Relaxed structures: C2/c LaNbO4(22-1) on P-6m2 InSe(0001)

1 cell of LaNbO4(22-1) on 4 of InSe(0001), with [1-10] along [1-100]; the film is strained by +4.3% and +0.5% in the plane and −1.7% along its normal. The learned potential PET-MAD placed the film on the substrate, for up to three pairs of terminations. DFT then relaxed up to 6 Å on each side of the interface, with the rest of the substrate held and the rest of the film rigid, and the same atoms of each slab alone.

The interface (32 In, 12 La, 12 Nb, 48 O and 32 Se atoms), relaxed in r2SCAN+rVV10:
136
Lattice="0 6.9732 0 -8.0519 0 0 0 0 64" pbc="T T F"
Se -8.047 0.007 6.757
Se -4.021 0.007 6.757
Se -6.034 3.493 6.757
Se -2.008 3.493 6.757
In -8.047 2.331 8.028
In -4.021 2.331 8.028
In -6.034 5.817 8.028
In -2.008 5.817 8.028
In -4.026 2.324 10.818
In 0 2.324 10.818
In -6.039 5.811 10.818
In -2.013 5.811 10.818
Se -4.026 0 12.085
Se 0 0 12.085
Se -6.039 3.487 12.085
Se -2.013 3.487 12.085
Se -6.039 1.162 15.207
Se -2.013 1.162 15.207
Se -4.026 4.649 15.207
Se 0 4.649 15.207
In -4.026 0 16.475
In 0 0 16.475
In -6.039 3.487 16.475
In -2.013 3.487 16.475
In -4.026 0 19.263
In 0 0 19.263
In -6.039 3.487 19.263
In -2.013 3.487 19.263
Se -6.039 1.162 20.531
Se -2.013 1.162 20.531
Se -4.026 4.649 20.531
Se 0 4.649 20.531
Se -4.026 0 23.653
Se 0 0 23.653
Se -6.039 3.487 23.653
Se -2.013 3.487 23.653
In -4.026 2.324 24.92
In 0 2.324 24.92
In -6.039 5.811 24.92
In -2.013 5.811 24.92
In -4.026 2.324 27.708
In 0 2.324 27.708
In -6.039 5.811 27.708
In -2.013 5.811 27.708
Se -4.026 0 28.976
Se 0 0 28.976
Se -6.039 3.487 28.976
Se -2.013 3.487 28.976
Se -6.039 1.162 32.098
Se -2.013 1.162 32.098
Se -4.026 4.649 32.098
Se 0 4.649 32.098
In 0 0.011 33.274
In -6.043 3.482 33.326
In -2.013 3.481 33.265
In -4.017 0.004 33.597
In -8.048 0.008 36.01
In -1.999 3.511 35.984
In -6.127 3.489 36.11
In -3.986 6.954 36.648
Se -6.193 1.198 37.412
Se -1.806 1.298 37.387
Se -4.015 4.406 37.36
Se -0.101 4.718 37.398
O -3.906 6.859 38.912
O -6.205 4.888 39.868
O -4.213 2.476 40.081
O -7.585 2.307 40.254
Nb -5.919 3.22 40.505
La -1.95 3.252 40.518
La -7.728 6.831 40.5
Nb -3.83 0.062 40.675
O -2.062 0.865 40.957
O -3.373 5.26 41.157
O -5.647 0.456 41.287
O -0.316 4.842 41.795
O -5.67 3.399 42.336
O -0.193 0.483 42.831
O -2.311 2.866 42.794
O -3.664 0.31 43.107
Nb -1.947 1.11 43.339
La -4.015 4.765 43.505
La -6.01 1.333 43.581
Nb -0.012 4.958 43.642
O -6.352 5.772 43.979
O -7.797 3.208 44.181
O -1.745 5.566 44.197
O -4.458 2.768 44.892
O -1.733 1.279 45.174
O -6.55 0.821 45.859
O -4.433 5.46 45.862
O -7.915 5.234 46.118
Nb -6.194 6.051 46.376
La -0.184 2.714 46.532
La -2.167 6.296 46.566
Nb -4.21 2.957 46.722
O -2.491 3.773 46.984
O -3.847 1.216 47.24
O -5.971 3.546 47.237
O -0.612 0.755 47.922
O -5.939 6.24 48.203
O -0.587 3.447 48.891
O -2.704 5.781 48.888
O -4.069 3.221 49.147
Nb -2.349 4.039 49.405
La -4.39 0.702 49.561
La -6.373 4.284 49.595
Nb -0.364 0.944 49.751
O -6.697 1.761 50.013
O -2.126 1.533 50.267
O -0.002 6.177 50.269
O -4.819 5.716 50.951
O -2.094 4.227 51.233
O -4.81 1.442 51.908
O -6.837 3.787 51.925
O -0.2 1.218 52.159
Nb -6.537 2.044 52.472
La -2.512 2.219 52.624
La -0.575 5.652 52.553
Nb -4.589 5.889 52.776
O -2.892 6.698 52.941
O -4.198 4.133 53.333
O -6.359 6.495 53.306
O -0.88 3.612 53.852
O -6.211 2.164 54.307
O -3.199 1.763 54.928
O -0.938 6.547 54.877
O -4.465 6.077 55.196
Nb -2.744 0.007 55.543
La -4.546 3.716 55.547
La -6.876 0.141 55.561
Nb -0.602 3.738 55.693
O -7.044 4.736 55.998
O -2.311 4.374 56.2
O -0.174 2.087 56.325
O -2.753 0.233 57.257

The strained slab of C2/c LaNbO4(22-1) alone (12 La, 12 Nb and 48 O atoms), relaxed in r2SCAN+rVV10:
72
Lattice="0 6.9732 0 -8.0519 0 0 0 0 32" pbc="T T F"
O -3.815 6.79 6.796
O -6.346 4.928 7.738
O -4.255 2.607 7.848
O -7.566 2.279 8.022
Nb -5.954 3.262 8.358
Nb -3.823 0.018 8.507
La -2.014 3.264 8.509
La -7.72 6.839 8.493
O -2.09 0.891 8.884
O -3.371 5.229 9.103
O -5.624 0.479 9.179
O -0.34 4.814 9.746
O -5.685 3.39 10.2
O -0.203 0.487 10.765
O -2.352 2.859 10.751
O -3.679 0.293 11.116
Nb -1.976 1.095 11.285
La -4.047 4.772 11.437
La -5.993 1.341 11.5
Nb -0.024 4.949 11.589
O -6.364 5.774 11.902
O -7.791 3.201 12.119
O -1.754 5.559 12.138
O -4.464 2.768 12.827
O -1.739 1.28 13.109
O -6.556 0.821 13.794
O -4.439 5.461 13.797
O -7.921 5.235 14.053
Nb -6.201 6.052 14.311
La -0.19 2.715 14.467
La -2.173 6.297 14.501
Nb -4.216 2.957 14.657
O -2.497 3.774 14.919
O -3.854 1.217 15.175
O -5.978 3.546 15.172
O -0.619 0.756 15.857
O -5.946 6.24 16.138
O -0.594 3.448 16.826
O -2.711 5.782 16.823
O -4.076 3.222 17.082
Nb -2.355 4.039 17.34
La -4.397 0.702 17.496
La -6.38 4.284 17.53
Nb -0.371 0.944 17.686
O -6.704 1.761 17.948
O -2.132 1.534 18.201
O -0.008 6.177 18.204
O -4.825 5.716 18.886
O -2.1 4.228 19.168
O -4.816 1.442 19.843
O -6.843 3.787 19.86
O -0.206 1.219 20.094
Nb -6.544 2.045 20.407
La -0.581 5.653 20.488
La -2.518 2.219 20.559
Nb -4.595 5.889 20.711
O -2.899 6.698 20.875
O -6.366 6.495 21.241
O -4.205 4.134 21.268
O -0.886 3.613 21.787
O -6.217 2.165 22.242
O -0.944 6.548 22.812
O -3.205 1.763 22.863
O -4.471 6.078 23.131
Nb -2.751 0.007 23.478
La -6.882 0.142 23.496
La -4.552 3.717 23.482
Nb -0.608 3.739 23.627
O -7.05 4.737 23.933
O -2.317 4.375 24.136
O -0.181 2.087 24.26
O -2.76 0.233 25.192
